Relaxed crystal structures

NaPbP (P63mc), relaxed in rev-vdW-DF2:
{"group": "P6_3mc", "cell": {"a": 4.094, "c": 11.195}, "sites": [["Pb", "2a", 0, 0, 0], ["P", "2b", "1/3", "2/3", 0.3756], ["Na", "2b", "1/3", "2/3", 0.7288]]}

Sb2PTeI (R3m), relaxed in rev-vdW-DF2:
{"group": "R3m", "cell": {"a": 4.137, "c": 30.509}, "sites": [["P", "3a", 0, 0, 0], ["Sb", "3a", 0, 0, 0.3784], ["I", "3a", 0, 0, 0.7841], ["Sb", "3a", 0, 0, 0.6078], ["Te", "3a", 0, 0, 0.2168]]}

Bi2PTeI (R3m), relaxed in rev-vdW-DF2:
{"group": "R3m", "cell": {"a": 4.243, "c": 31.205}, "sites": [["P", "3a", 0, 0, 0], ["Bi", "3a", 0, 0, 0.3791], ["I", "3a", 0, 0, 0.7834], ["Bi", "3a", 0, 0, 0.6063], ["Te", "3a", 0, 0, 0.2156]]}

Bi3PTe2Br2 (R3m), relaxed in rev-vdW-DF2:
{"group": "R3m", "cell": {"a": 4.234, "c": 49.732}, "sites": [["P", "3a", 0, 0, 0], ["Bi", "3a", 0, 0, 0.3622], ["Br", "3a", 0, 0, 0.735], ["Te", "3a", 0, 0, 0.1261], ["Bi", "3a", 0, 0, 0.4954], ["Br", "3a", 0, 0, 0.8677], ["Te", "3a", 0, 0, 0.2591], ["Bi", "3a", 0, 0, 0.6284]]}

GeSb2PTeI3 (R3m), relaxed in rev-vdW-DF2:
{"group": "R3m", "cell": {"a": 4.166, "c": 51.429}, "sites": [["P", "3a", 0, 0, 0], ["Sb", "3a", 0, 0, 0.3601], ["I", "3a", 0, 0, 0.7353], ["I", "3a", 0, 0, 0.1325], ["Ge", "3a", 0, 0, 0.5004], ["I", "3a", 0, 0, 0.8692], ["Te", "3a", 0, 0, 0.2651], ["Sb", "3a", 0, 0, 0.6326]]}

Bi2PTe3I3 (P31m), relaxed in rev-vdW-DF2:
{"group": "P31m", "cell": {"a": 7.346, "c": 6.938}, "sites": [["Bi", "2b", "1/3", "2/3", 0], ["P", "1a", 0, 0, 0.0628], ["Te", "3c", 0.3031, 0, 0.2579], ["I", "3c", 0.6727, 0, 0.7137]]}

Sb2PTe3I3 (P31m), relaxed in rev-vdW-DF2:
{"group": "P31m", "cell": {"a": 7.239, "c": 6.848}, "sites": [["Sb", "2b", "1/3", "2/3", 0], ["P", "1a", 0, 0, 0.0565], ["Te", "3c", 0.3087, 0, 0.2557], ["I", "3c", 0.6719, 0, 0.7138]]}

Bi2PTe3Br3 (P31m), relaxed in rev-vdW-DF2:
{"group": "P31m", "cell": {"a": 7.185, "c": 6.606}, "sites": [["Bi", "2b", "1/3", "2/3", 0], ["P", "1a", 0, 0, 0.0783], ["Te", "3c", 0.3083, 0, 0.282], ["Br", "3c", 0.6677, 0, 0.73]]}

Bi2PTe3I2Br (Cm), relaxed in rev-vdW-DF2:
{"group": "Cm", "cell": {"a": 7.294, "b": 12.617, "c": 6.892, "beta": 88.85}, "sites": [["Bi", "4b", 0, 0.3337, 0], ["P", "2a", -0.0028, 0, 0.0678], ["Te", "2a", 0.2984, 0, 0.2617], ["Te", "4b", 0.8416, 0.1525, 0.2653], ["Br", "2a", 0.6691, 0, 0.743], ["I", "4b", 0.6665, 0.3369, 0.7111]]}

Bi2PTe3IBr2 (Cm), relaxed in rev-vdW-DF2:
{"group": "Cm", "cell": {"a": 7.222, "b": 12.543, "c": 6.777, "beta": 91.07}, "sites": [["Bi", "4b", 0, 0.333, 0], ["P", "2a", 0.0022, 0, 0.0732], ["Te", "2a", 0.3123, 0, 0.2743], ["Te", "4b", 0.8527, 0.1535, 0.2712], ["I", "2a", 0.6748, 0, 0.7081], ["Br", "4b", 0.6638, 0.3332, 0.737]]}

Bi2PTe3IBr2 (P31m), relaxed in rev-vdW-DF2:
{"group": "P31m", "cell": {"a": 7.246, "c": 20.12}, "sites": [["Bi", "2b", "1/3", "2/3", 0], ["P", "1a", 0, 0, 0.0231], ["Te", "3c", 0.3054, 0, 0.0906], ["Br", "3c", 0.6642, 0, 0.2372], ["Bi", "2b", "1/3", "2/3", 0.3253], ["P", "1a", 0, 0, 0.3495], ["Te", "3c", 0.306, 0, 0.4165], ["Br", "3c", 0.665, 0, 0.5637], ["Bi", "2b", "1/3", "2/3", 0.6515], ["P", "1a", 0, 0, 0.6763], ["Te", "3c", 0.3069, 0, 0.7431], ["I", "3c", 0.6746, 0, 0.8997]]}
